Relaxed crystal structures

Nd2WO6 (P212121), relaxed in r2SCAN:
{"group": "P2_12_12_1", "cell": {"a": 5.394, "b": 9.315, "c": 10.203}, "sites": [["Nd", "4a", 0.0253, 0.104, 0.4625], ["Nd", "4a", 0.0301, 0.2191, 0.8693], ["W", "4a", 0.0423, 0.4957, 0.3513], ["O", "4a", 0.066, 0.8505, 0.0243], ["O", "4a", 0.1708, 0.9504, 0.2847], ["O", "4a", 0.1841, 0.636, 0.241], ["O", "4a", 0.194, 0.6355, 0.8219], ["O", "4a", 0.2196, 0.1098, 0.0641], ["O", "4a", 0.2476, 0.4102, 0.9898]]}

NdTiTaO6 (Pna21), relaxed in r2SCAN:
{"group": "Pna2_1", "cell": {"a": 10.997, "b": 5.361, "c": 7.495}, "sites": [["Nd", "4a", 0.4562, 0.0427, 0.25], ["Ti", "4a", 0.3581, 0.5358, 0.507], ["Ta", "4a", 0.3549, 0.5384, 0.9936], ["O", "4a", 0.2919, 0.8717, 0.4407], ["O", "4a", 0.2873, 0.875, 0.0576], ["O", "4a", 0.5283, 0.7337, 0.461], ["O", "4a", 0.5252, 0.7289, 0.0369], ["O", "4a", 0.6221, 0.3415, 0.2472], ["O", "4a", 0.356, 0.4537, 0.2505]]}

NaNdTi2O6 (Pmc21), relaxed in r2SCAN:
{"group": "Pmc2_1", "cell": {"a": 7.745, "b": 5.412, "c": 5.452}, "sites": [["Nd", "2a", 0, 0.7443, 0.035], ["Na", "2b", 0.5, 0.7494, 0.9967], ["Ti", "4c", 0.2629, 0.7554, 0.5119], ["O", "2a", 0, 0.8171, 0.4824], ["O", "2b", 0.5, 0.6861, 0.5088], ["O", "4c", 0.2047, 0.4711, 0.2696], ["O", "4c", 0.2717, 0.038, 0.7052]]}

LiNdTi2O6 (Pmc21), relaxed in r2SCAN:
{"group": "Pmc2_1", "cell": {"a": 7.622, "b": 5.329, "c": 5.539}, "sites": [["Nd", "2a", 0, 0.7355, 0.045], ["Li", "2b", 0.5, 0.711, 1.1226], ["Ti", "4c", 0.2668, 0.7618, 0.5226], ["O", "2a", 0, 0.8256, 0.4762], ["O", "2b", 0.5, 0.6523, 0.4915], ["O", "4c", 0.2024, 0.4603, 0.2685], ["O", "4c", 0.2865, 0.056, 0.6888]]}

LiNdTi2O6 (Pmc21), relaxed in PBEsol:
{"group": "Pmc2_1", "cell": {"a": 7.591, "b": 5.31, "c": 5.51}, "sites": [["Nd", "2a", 0, 0.7357, 0.045], ["Li", "2b", 0.5, 0.7109, 0.1201], ["Ti", "4c", 0.2659, 0.7616, 0.521], ["O", "2a", 0, 0.8257, 0.4761], ["O", "2b", 0.5, 0.6525, 0.4911], ["O", "4c", 0.2018, 0.4612, 0.2689], ["O", "4c", 0.2856, 0.057, 0.6882]]}

LiNdTi2O6 (R3), relaxed in r2SCAN:
{"group": "R3", "cell": {"a": 5.373, "c": 13.432}, "sites": [["Nd", "3a", 0, 0, 0.26], ["Li", "3a", 0, 0, 0.7923], ["Ti", "3a", 0, 0, 0.0072], ["Ti", "3a", 0, 0, 0.5025], ["O", "9b", 0.5704, 0.0075, 0.2393], ["O", "9b", 0.418, 0.0029, 0.7416]]}

LiNdTi2O6 (Pbcm), relaxed in r2SCAN:
{"group": "Pbcm", "cell": {"a": 5.36, "b": 5.424, "c": 15.336}, "sites": [["Nd", "4c", 0.742, 0.25, 0], ["Li", "4d", 0.7153, 0.3561, 0.25], ["Ti", "8e", 0.7574, 0.756, 0.1333], ["O", "4c", 0.179, 0.25, 0], ["O", "4d", 0.6531, 0.7363, 0.25], ["O", "8e", 0.4747, 0.5059, 0.1019], ["O", "8e", 0.0512, 0.9354, 0.1417]]}

Nd2MgTi4O12 (Pm), relaxed in r2SCAN:
{"group": "Pm", "cell": {"a": 5.36, "b": 7.64, "c": 5.546, "beta": 89.28}, "sites": [["Nd", "1a", 0.7355, 0, 0.045], ["Nd", "1a", 0.2567, 0, 0.5482], ["Mg", "1b", 0.7058, 0.5, 0.1323], ["Ti", "2c", 0.7557, 0.2625, 0.5339], ["Ti", "2c", 0.2384, 0.2664, 0.0229], ["O", "1a", 0.8173, 0, 0.4707], ["O", "1a", 0.1756, 0, 0.9977], ["O", "1b", 0.6805, 0.5, 0.4965], ["O", "1b", 0.3562, 0.5, 1.0111], ["O", "2c", 0.4575, 0.2054, 0.2708], ["O", "2c", 0.5254, 0.2, 0.7752], ["O", "2c", 0.0322, 0.2645, 0.712], ["O", "2c", 0.934, 0.2919, 0.1867]]}

Li2Nd2Ti3O10 (P21/c), relaxed in r2SCAN:
{"group": "P2_1/c", "cell": {"a": 13.452, "b": 5.41, "c": 5.375, "beta": 101.29}, "sites": [["Ti", "2a", 0, 0, 0], ["Ti", "4e", 0.318, -0.0033, 0.1623], ["Nd", "4e", 0.1641, 1.0076, 0.5893], ["Li", "4e", 0.4885, 0.2498, 0.4952], ["O", "4e", 0.0153, 0.6891, 0.8189], ["O", "4e", 0.1434, 0.0494, 0.0649], ["O", "4e", 0.2753, 0.7531, 0.8879], ["O", "4e", 0.2979, 0.242, 0.4098], ["O", "4e", 0.4513, 0.9768, 0.2256]]}

Li5Nd9Ti16O48 (Pm), relaxed in r2SCAN:
{"group": "Pm", "cell": {"a": 10.737, "b": 7.681, "c": 10.98, "beta": 89.64}, "sites": [["Nd", "1a", 0.368, 0, 0.022], ["Nd", "1a", 0.8699, 0, 0.0263], ["Nd", "1a", 0.3717, 0, 0.5249], ["Nd", "1a", 0.8727, 0, 0.5257], ["Nd", "1a", 0.1273, 0, 0.2794], ["Nd", "1a", 0.6304, 0, 0.2764], ["Nd", "1a", 0.134, 0, 0.7746], ["Nd", "1a", 0.6306, 0, 0.7774], ["Nd", "1b", 0.3792, 0.5, 0.4939], ["Li", "1b", 0.3585, 0.5, 0.0641], ["Li", "1b", 0.8588, 0.5, 0.0668], ["Li", "1b", 0.8594, 0.5, 0.5713], ["Li", "1b", 0.146, 0.5, 0.8141], ["Li", "1b", 0.6436, 0.5, 0.8143], ["Ti", "2c", 0.3784, 0.2609, 0.2588], ["Ti", "2c", 0.8796, 0.2674, 0.2653], ["Ti", "2c", 0.3818, 0.2667, 0.7653], ["Ti", "2c", 0.882, 0.2665, 0.7685], ["Ti", "2c", 0.1202, 0.2673, 0.017], ["Ti", "2c", 0.6214, 0.2675, 0.017], ["Ti", "2c", 0.1157, 0.2645, 0.5152], ["Ti", "2c", 0.6323, 0.261, 0.5135], ["O", "1a", 0.4115, 0, 0.2422], ["O", "1a", 0.9077, 0, 0.2418], ["O", "1a", 0.4111, 0, 0.7471], ["O", "1a", 0.9151, 0, 0.7471], ["O", "1a", 0.0908, 0, 0.5036], ["O", "1a", 0.5916, 0, 0.4971], ["O", "1a", 0.089, 0, 0.9936], ["O", "1a", 0.5866, 0, 0.9957], ["O", "1b", 0.3409, 0.5, 0.2618], ["O", "1b", 0.8425, 0.5, 0.2506], ["O", "1b", 0.3318, 0.5, 0.7434], ["O", "1b", 0.8283, 0.5, 0.7545], ["O", "1b", 0.1629, 0.5, 0.5085], ["O", "1b", 0.6633, 0.5, 0.5159], ["O", "1b", 0.174, 0.5, 1.0021], ["O", "1b", 0.673, 0.5, 1.0007], ["O", "2c", 0.2315, 0.2, 0.14], ["O", "2c", 0.7299, 0.2025, 0.1403], ["O", "2c", 0.234, 0.2061, 0.6377], ["O", "2c", 0.7353, 0.1996, 0.6411], ["O", "2c", 0.2654, 0.2079, 0.3922], ["O", "2c", 0.762, 0.2015, 0.3909], ["O", "2c", 0.268, 0.2056, 0.8891], ["O", "2c", 0.7674, 0.2019, 0.8911], ["O", "2c", 0.0155, 0.2606, 0.3612], ["O", "2c", 0.5095, 0.2777, 0.3647], ["O", "2c", 0.0275, 0.2862, 0.8527], ["O", "2c", 0.5268, 0.2852, 0.8515], ["O", "2c", 0.4713, 0.2844, 0.1004], ["O", "2c", 0.9731, 0.2816, 0.1017], ["O", "2c", 0.4775, 0.2751, 0.6035], ["O", "2c", 0.9713, 0.2845, 0.6043]]}

Li6Nd8Ti16O47 (Pm), relaxed in r2SCAN:
{"group": "Pm", "cell": {"a": 10.675, "b": 7.673, "c": 10.999, "beta": 89.75}, "sites": [["Nd", "1a", 0.368, 0, 0.022], ["Nd", "1a", 0.8706, 0, 0.0301], ["Nd", "1a", 0.3635, 0, 0.5365], ["Nd", "1a", 0.8726, 0, 0.5293], ["Nd", "1a", 0.1241, 0, 0.2825], ["Nd", "1a", 0.6433, 0, 0.2801], ["Nd", "1a", 0.1299, 0, 0.7815], ["Nd", "1a", 0.6309, 0, 0.782], ["Li", "1b", 0.3579, 0.5, 0.572], ["Li", "1b", 0.6433, 0.5, 0.3203], ["Li", "1b", 0.8575, 0.5, 0.0714], ["Li", "1b", 0.8547, 0.5, 0.5714], ["Li", "1b", 0.1409, 0.5, 0.8202], ["Li", "1b", 0.6416, 0.5, 0.8211], ["Ti", "2c", 0.3849, 0.2391, 0.2654], ["Ti", "2c", 0.8815, 0.2688, 0.2712], ["Ti", "2c", 0.3791, 0.2692, 0.7714], ["Ti", "2c", 0.8801, 0.267, 0.7711], ["Ti", "2c", 0.1228, 0.2688, 0.0231], ["Ti", "2c", 0.6192, 0.2673, 0.0208], ["Ti", "2c", 0.1196, 0.2723, 0.5199], ["Ti", "2c", 0.6195, 0.2653, 0.5209], ["O", "1a", 0.4199, 0, 0.2522], ["O", "1a", 0.9053, 0, 0.2494], ["O", "1a", 0.4105, 0, 0.7539], ["O", "1a", 0.911, 0, 0.7474], ["O", "1a", 0.0939, 0, 0.5017], ["O", "1a", 0.5815, 0, 0.4943], ["O", "1a", 0.0909, 0, 1.0038], ["O", "1a", 0.5867, 0, 0.9992], ["O", "1b", 0.8266, 0.5, 0.2582], ["O", "1b", 0.3256, 0.5, 0.7561], ["O", "1b", 0.8255, 0.5, 0.7567], ["O", "1b", 0.1765, 0.5, 0.5158], ["O", "1b", 0.6699, 0.5, 0.5071], ["O", "1b", 0.1608, 0.5, 1.003], ["O", "1b", 0.6714, 0.5, 1.0069], ["O", "2c", 0.2366, 0.2034, 0.1476], ["O", "2c", 0.7329, 0.2043, 0.1426], ["O", "2c", 0.2306, 0.2031, 0.6458], ["O", "2c", 0.7295, 0.2007, 0.6428], ["O", "2c", 0.2705, 0.2063, 0.3902], ["O", "2c", 0.7643, 0.203, 0.395], ["O", "2c", 0.2653, 0.2036, 0.8947], ["O", "2c", 0.7673, 0.2016, 0.8941], ["O", "2c", 0.0199, 0.269, 0.3636], ["O", "2c", 0.5217, 0.2955, 0.3524], ["O", "2c", 0.0241, 0.2815, 0.8581], ["O", "2c", 0.5259, 0.2844, 0.8561], ["O", "2c", 0.4753, 0.2764, 0.1111], ["O", "2c", 0.9748, 0.2817, 0.1099], ["O", "2c", 0.4712, 0.2832, 0.6062], ["O", "2c", 0.9725, 0.2866, 0.6067]]}
